Relaxed surfaces of SrIr2As2 (P4/nmm)

Miller indices refer to the conventional cell with roughly a = 4.3 Å, c = 10.0 Å. A slab's termination, or an adsorbate's site, needn't be the most stable one. Unless it was free, the lattice is the bulk crystal's, which may come from another functional.

A (100) slab (12 As, 12 Ir and 6 Sr atoms), relaxed in r2SCAN:
30
Lattice="4.3205 0 0 0 10.0467 0 0 0 26.2012" pbc="T T F"
As 3.24 4.904 7.419
Ir 1.08 3.7 7.607
Sr 1.08 7.635 7.627
As 1.08 1.065 7.74
Ir 3.24 0.069 8.22
Ir 3.24 6.158 9.626
As 1.08 4.998 9.661
Sr 3.24 2.613 9.838
As 3.24 8.63 10.068
Ir 1.08 10.008 10.071
Ir 1.08 3.952 11.922
As 3.24 5.119 11.964
As 1.08 1.416 12.054
Sr 1.08 7.374 12.067
Ir 3.24 9.995 12.101
Ir 1.08 0.051 14.1
Sr 3.24 2.673 14.135
As 3.24 8.631 14.147
As 1.08 4.928 14.237
Ir 3.24 6.095 14.279
Ir 3.24 0.039 16.13
As 1.08 1.417 16.133
Sr 1.08 7.433 16.364
As 3.24 5.049 16.54
Ir 1.08 3.889 16.575
Ir 1.08 9.977 17.982
As 3.24 8.982 18.461
Sr 3.24 2.412 18.574
Ir 3.24 6.346 18.594
As 1.08 5.143 18.782

A (102) slab (16 As, 16 Ir and 8 Sr atoms), relaxed in r2SCAN:
40
Lattice="4.3205 0 0 0 13.2515 0 0 0 28.648" pbc="T T F"
As 1.08 6.286 8.135
As 3.24 0.708 8.383
Sr 3.24 3.782 8.435
Ir 3.24 6.654 9.102
Ir 1.08 1.467 9.255
Ir 3.24 11.713 9.346
Sr 1.08 8.983 9.942
As 1.08 12.323 10.087
Ir 1.08 5.412 10.554
As 1.08 3.054 11.061
As 3.24 6.425 11.432
As 3.24 10.728 11.633
Sr 3.24 0.757 11.749
Ir 3.24 4.039 12.066
Ir 1.08 11.64 12.454
Ir 3.24 8.47 12.754
Ir 1.08 2.651 13.53
As 1.08 9.376 13.455
Sr 1.08 6.056 13.749
As 1.08 0.252 14.135
As 3.24 3.713 14.513
Sr 3.24 11.161 14.899
Ir 3.24 1.314 15.119
As 3.24 7.841 15.193
Ir 1.08 8.746 15.894
Ir 3.24 5.576 16.194
Ir 1.08 13.178 16.582
Sr 1.08 3.208 16.899
As 1.08 6.488 17.015
As 1.08 10.791 17.216
As 3.24 0.911 17.587
Ir 3.24 11.805 18.095
As 3.24 4.893 18.561
Sr 3.24 8.234 18.706
Ir 1.08 5.503 19.302
Ir 3.24 2.497 19.393
Ir 1.08 10.563 19.546
Sr 1.08 0.182 20.213
As 1.08 3.257 20.265
As 3.24 10.93 20.513

A (101) slab (24 As, 24 Ir and 12 Sr atoms), relaxed in r2SCAN:
60
Lattice="8.6409 0 0 0 10.9363 0 0 0 27.3701" pbc="T T F"
Sr 1.073 0.269 7.806
Sr 3.255 6.027 7.948
As 7.539 2.532 8.352
As 3.258 2.785 8.527
Ir 0.977 3.701 9.106
Ir 5.529 3.751 9.094
As 7.563 9.105 9.25
As 3.259 9.19 9.248
Ir 1.127 8.044 9.267
Ir 5.37 8.02 9.321
Ir 3.254 0.756 10.03
Ir 7.538 0.604 10.058
As 1.077 5.871 10.32
As 5.396 5.87 10.338
As 5.427 1.744 10.531
As 1.051 1.714 10.567
Ir 3.225 7.056 10.949
Ir 7.573 7.052 10.864
Sr 3.235 3.835 11.614
Sr 7.565 3.831 11.627
Sr 1.087 9.529 11.82
Sr 5.392 9.535 11.83
As 3.239 0.729 12.586
As 7.558 0.693 12.592
Ir 1.074 6.202 12.761
Ir 5.403 6.211 12.767
Ir 1.067 1.801 13.03
Ir 5.408 1.796 13.044
As 3.246 7.536 13.349
As 7.556 7.519 13.292
As 5.395 4.096 14.021
As 1.085 4.112 14.078
Ir 3.233 9.835 14.326
Ir 7.574 9.83 14.34
Ir 3.238 5.42 14.603
Ir 7.566 5.429 14.609
As 1.083 0.002 14.778
As 5.402 10.903 14.784
Sr 3.249 2.096 15.54
Sr 7.554 2.103 15.55
Sr 1.075 7.8 15.743
Sr 5.406 7.797 15.756
Ir 5.416 4.576 16.422
Ir 1.068 4.579 16.506
As 3.214 9.888 16.839
As 7.59 9.918 16.803
As 3.245 5.761 17.032
As 7.564 5.76 17.05
Ir 1.103 0.091 17.312
Ir 5.386 10.876 17.34
Ir 3.271 3.612 18.049
As 5.382 2.441 18.122
As 1.078 2.526 18.12
Ir 7.514 3.588 18.103
Ir 3.112 7.881 18.276
Ir 7.664 7.931 18.264
As 5.383 8.846 18.843
As 1.102 9.099 19.018
Sr 5.386 5.604 19.422
Sr 7.568 0.426 19.564

A (112) slab (16 As, 16 Ir and 8 Sr atoms), relaxed in r2SCAN:
40
Lattice="6.1101 0 0 0 11.7588 0 0 0 24.6303" pbc="T T F"
Ir 0 4.816 7.883
As 1.45 2.881 8.104
As 4.66 2.881 8.104
As 0 10.478 8.056
Sr 3.055 5.827 8.162
Sr 3.055 11.602 8.276
Ir 1.448 8.695 8.833
Ir 4.662 8.695 8.833
Ir 0 1.02 8.89
As 0 6.771 9.159
Ir 3.055 2.98 10.032
As 3.055 9.019 10.566
As 1.526 1.156 10.856
As 4.584 1.156 10.856
Sr 0 3.98 10.862
Ir 1.545 6.97 11.119
Ir 4.565 6.97 11.119
Sr 0 10.065 11.247
As 3.055 5.019 11.518
Ir 3.055 11.183 11.804
Ir 0 1.223 12.826
As 0 7.387 13.112
Sr 3.055 2.341 13.383
Ir 1.51 5.436 13.511
Ir 4.6 5.436 13.511
Sr 3.055 8.426 13.768
As 1.529 11.25 13.774
As 4.581 11.25 13.774
As 0 3.387 14.065
Ir 0 9.425 14.599
As 3.055 5.635 15.471
Ir 3.055 11.385 15.741
Ir 1.607 3.711 15.798
Ir 4.503 3.711 15.798
Sr 0 0.804 16.354
Sr 0 6.578 16.468
As 1.605 9.524 16.526
As 4.505 9.524 16.526
As 3.055 1.927 16.574
Ir 3.055 7.589 16.747
